Relaxed point defects in Sc6Nb3C8 (P-31m)

Each is one defect in a periodic cell, named by the atoms that it adds and removes. Nearby atoms may have rearranged, and its site needn't be the most stable one. Unless it was free, the lattice is the bulk crystal's, which may come from another functional.

One interstitial H atom (C8HNb3Sc6), relaxed in PBEsol with the lattice free:
18
Lattice="2.7664 4.7915 0 0 -9.583 0 -2.7664 -4.7915 -7.9527" pbc="T T T"
C -2.742 -11.196 -7.947
C -2.742 -8.002 -7.947
H -2.742 -4.807 -7.947
Sc -0.931 -7.943 -6.578
Sc -0.83 -4.807 -6.578
Sc -0.931 -1.672 -6.578
C -1.812 -9.599 -5.219
C 0.943 -1.606 -5.219
C 0.943 1.574 -5.219
Nb 0.025 -6.405 -3.97
Nb 0.024 -3.21 -3.97
Nb 0.024 -0.016 -3.97
C -0.894 -8.009 -2.721
C -0.906 -4.807 -2.721
C -0.894 -1.606 -2.721
Sc 0.879 -4.807 -1.363
Sc 0.98 -1.672 -1.363
Sc 0.98 1.64 -1.363
